Relaxed structures: amorphous In87W13 oxide

A learned potential made each cell by melting and quenching, and DFT then relaxed it at 0 K.

A cell of the glass, with its volume free (In32O63W5), relaxed in r2SCAN+rVV10:
100
Lattice="11.0198 0 0 0 11.0198 0 0 0 11.0198" pbc="T T T"
In 9.66 1.851 0.037
In 7.375 4.216 0.064
O 8.671 8.452 0.263
O 9.17 10.885 0.364
O 3.2 7.021 0.606
O 0.499 5.185 0.766
O 6.221 8.153 0.921
O 0.37 2.484 0.953
O 3.271 4.249 1.033
O 5.864 5.325 0.998
O 6.164 10.916 1.054
O 8.794 5.62 1.292
O 2.883 1.136 1.514
In 4.292 8.664 1.474
O 8.641 2.972 1.615
O 10.581 9.215 1.776
In 7.924 9.743 1.844
In 2.052 5.804 2.117
In 7.173 6.628 2.147
O 2.279 9.039 2.135
In 10.223 4.235 2.25
O 5.688 2.366 2.378
In 1.29 1.821 2.732
In 4.839 4.283 2.659
In 4.477 0.775 2.786
In 7.62 2.1 3.104
W 0.794 9.087 3.095
O 4.729 9.793 3.147
O 1.229 4.008 3.184
O 0.699 7.128 3.194
O 8.277 0.153 3.33
O 3.738 6.041 3.331
O 7.802 8.261 3.263
O 6.646 5.105 3.462
O 0.717 10.902 3.465
O 10.521 2.112 3.983
O 2.885 1.427 4.166
O 9.734 4.875 4.262
O 10.459 9.001 4.611
In 9.938 0.199 4.692
O 4.195 3.582 4.683
In 10.498 6.784 4.87
O 2.077 9.005 4.943
O 7.542 2.695 5.044
In 0.376 3.729 5.13
In 7.688 4.835 5.15
In 4.026 9.635 5.146
O 5 0.546 5.171
In 3.461 5.459 5.294
In 7.508 8.622 5.278
O 5.495 8.109 5.423
O 8.443 6.795 5.588
O 1.288 5.591 5.701
W 3.544 2.054 5.798
O 8.097 10.499 6.054
In 6.704 1.173 6.173
O 2.304 3.215 6.428
O 5.572 5.675 6.402
In 0.824 9.16 6.616
O 10.83 10.984 6.713
O 2.688 0.709 6.774
O 10.699 2.85 6.821
O 5.039 2.408 6.946
O 10.654 7.449 6.869
O 3.408 6.687 6.98
O 7.952 4.579 7.251
W 5.055 7.531 7.31
O 4.348 9.171 7.35
O 6.981 7.912 7.624
In 5.929 4.122 7.719
In 8.839 6.592 7.686
In 0.963 1.536 7.768
In 1.307 6.16 7.791
O 7.719 1.659 7.892
In 8.99 11.002 7.978
In 9.27 3.265 8.197
O 1.708 8.242 8.268
O 10.506 5.379 8.538
O 9.698 9.339 8.985
O 10.191 1.391 9.055
O 5.067 7.127 9.17
O 2.418 5.247 9.409
O 6.978 10.228 9.372
O 1.994 2.043 9.496
O 8.09 6.356 9.637
O 5.72 4.166 9.689
O 4.713 1.11 9.897
In 6.952 8.067 9.934
O 9.221 3.798 10.201
In 2.252 8.206 10.185
W 6.294 0.551 10.401
In 4.282 5.473 10.524
In 2.702 0.468 10.623
O 7.348 1.963 10.579
In 9.981 5.943 10.557
O 0.166 7.742 10.649
O 0.802 10.352 10.566
In 1.68 3.707 10.731
W 10.263 9.383 10.724
O 3.653 9.651 10.704

A cell of the glass, with its volume free (In32O63W5), relaxed in r2SCAN+rVV10:
100
Lattice="10.8547 0 0 0 10.8547 0 0 0 10.8547" pbc="T T T"
In 6.871 4.783 0.041
O 10.495 10.216 0.115
In 2.572 5.113 0.291
O 0.723 3.909 0.463
In 3.372 10.354 0.611
O 9.704 1.908 0.799
O 7.108 6.664 0.825
In 5.778 1.863 0.932
O 1.741 0.812 1.026
In 8.668 0.146 1.24
O 8.132 8.932 1.236
O 5.195 9.487 1.154
O 3.594 3.643 1.326
W 8.974 7.34 1.388
O 10.697 7.987 1.521
In 5.553 7.601 1.75
O 6.423 3.686 1.832
O 3.608 6.55 1.834
O 9.011 5.341 1.928
In 10.111 3.567 1.984
O 2.35 8.839 1.97
In 0.609 10.025 2.073
O 4.172 0.999 2.191
O 6.93 0.76 2.424
In 2.465 2.196 2.444
In 4.774 4.544 2.843
O 1.287 5.975 3.003
O 9.707 10.542 3.104
W 2.373 7.392 3.227
In 5.255 10.394 3.17
O 8.727 7.384 3.297
O 0.806 3.126 3.385
O 5.845 6.234 3.368
O 1.453 0.498 3.608
O 9.025 2.694 3.594
In 7.825 5.461 3.787
O 6.429 8.81 3.772
O 3.439 3.487 4.032
In 7.185 1.983 4.096
O 3.832 8.923 4.099
In 8.414 9.274 4.199
O 1.092 8.356 4.28
In 10.447 1.393 4.377
O 3.316 6.479 4.547
O 6.465 3.894 4.64
In 1.642 4.584 4.687
O 5.34 0.978 4.855
O 9.556 5.195 4.986
In 2.287 10.137 5.026
In 5.233 7.46 5.103
O 8.009 0.275 5.236
In 3.975 2.392 5.714
O 7.196 6.404 5.758
O 10.634 3.083 5.952
O 0.043 0.303 6.118
O 9.139 8.549 6.088
O 2.724 0.862 6.328
O 0.84 5.91 6.256
In 0.428 7.982 6.4
In 6.282 10.785 6.424
O 2.357 3.629 6.503
O 6.354 8.604 6.573
In 6.306 4.587 6.661
W 9.812 4.607 6.656
O 2.317 8.9 6.664
O 4.767 6.014 6.961
In 1.029 1.97 7.241
O 8.255 3.819 7.181
O 5.239 2.888 7.257
W 7.866 7.549 7.289
O 9.325 6.344 7.5
In 9.483 10.523 7.557
In 2.111 5.273 7.882
O 4.848 10.754 7.897
O 7.585 0.548 7.976
In 2.833 10.247 8.148
O 0.125 4.303 8.168
O 10.811 9.008 8.186
O 6.824 6.35 8.365
O 3.141 7.059 8.492
O 10.108 1.495 8.623
O 7.973 8.804 8.566
W 4.883 6.816 8.77
O 2.117 1.357 8.926
In 4.178 2.464 9.063
In 8.102 2.244 9.206
O 3.01 4.132 9.318
O 5.308 8.425 9.391
In 6.204 10.312 9.484
O 6.107 3.066 9.906
O 8.607 4.072 10.042
In 10.382 5.09 10.041
O 1.244 6.346 9.979
O 2.339 9.391 9.957
In 0.469 8.365 10.119
O 4.91 5.782 10.238
O 4.602 0.817 10.326
In 0.439 1.342 10.376
O 9.456 6.918 10.463
O 7.365 0.732 10.601

A cell of the glass, with its volume free (In32O60W4), relaxed in r2SCAN+rVV10:
96
Lattice="10.8381 0 0 0 10.8381 0 0 0 10.8381" pbc="T T T"
O 2.479 8.161 0.122
In 6.395 0.807 0.233
In 8.599 3.29 0.151
W 4.618 3.873 0.322
O 6.501 4.378 0.328
O 5.461 7.547 0.725
O 10.808 7.978 0.735
O 4.411 10.608 0.679
O 2.999 3.114 0.967
O 1.585 5.585 0.99
O 8.202 7.288 1.004
O 1.754 0.48 1.112
O 9.616 4.891 1.081
O 5.271 2.206 1.355
O 6.938 9.956 1.402
W 1.521 7.253 1.471
O 7.828 1.953 1.613
O 0.065 2.548 1.617
In 6.6 6.128 1.83
O 4.795 4.788 2.132
In 3.497 1.278 2.187
O 9.646 10.217 2.216
In 5.169 9.129 2.257
In 9.477 8.198 2.433
In 0.192 4.383 2.526
O 2.885 7.647 2.641
In 0.376 0.752 2.728
In 6.365 3.095 2.946
In 8.057 0.396 3.033
O 0.325 6.924 3.045
O 7.375 4.818 3.206
O 5.633 7.398 3.448
O 3.701 10.217 3.378
In 3.869 6.06 3.493
O 2.084 1.542 3.842
O 1.914 4.836 3.788
O 0.959 9.78 3.876
O 4.652 2.282 3.954
O 6.465 10.197 4.039
O 8.551 7.45 4.08
O 9.815 0.907 4.421
O 7.368 1.949 4.443
O 10.04 4.394 4.418
In 2.978 3.306 4.818
W 2.554 10.028 4.832
In 8.264 5.469 4.91
In 0.507 6.113 5.078
In 6.98 8.424 5.097
In 5.646 0.919 5.221
O 4.275 5.08 5.213
O 2.779 8.396 5.447
In 10.29 10.011 5.536
In 9.203 2.531 5.639
O 3.735 0.152 5.958
O 7.037 6.512 6.234
O 0.255 8.064 6.157
O 1.287 10.78 6.194
O 5.291 8.5 6.294
O 8.53 9.272 6.33
O 7.704 3.676 6.633
In 4.992 6.448 6.553
O 9.535 5.849 6.679
O 0.093 2.851 6.812
O 3.227 2.902 6.844
O 1.604 5.588 6.763
O 5.868 0.837 7.29
O 8.758 1.11 7.28
In 1.67 1.611 7.37
In 1.778 7.654 7.592
In 9.477 7.874 7.571
In 4.711 9.929 7.641
In 0.032 4.66 7.941
In 6.252 2.723 8.001
O 5.567 4.78 7.978
In 7.661 5.383 7.962
O 3.57 6.598 8.1
In 3.292 4.464 8.262
O 2.888 9.215 8.516
O 10.262 10.023 8.54
O 0.143 6.891 8.846
W 9.139 0.522 8.902
O 8.128 7.228 9.084
O 1.51 3.858 9.204
O 2.116 1.08 9.277
O 9.122 4.578 9.276
O 5.512 8.915 9.255
O 7.434 2.024 9.618
O 4.685 2.886 9.609
O 7.85 10.385 9.752
O 10.069 1.728 9.904
In 4.182 7.453 9.906
O 3.906 5.353 10.392
In 2.628 10.246 10.368
In 9.672 6.385 10.463
In 7.132 8.555 10.509
In 1.27 2.369 10.711
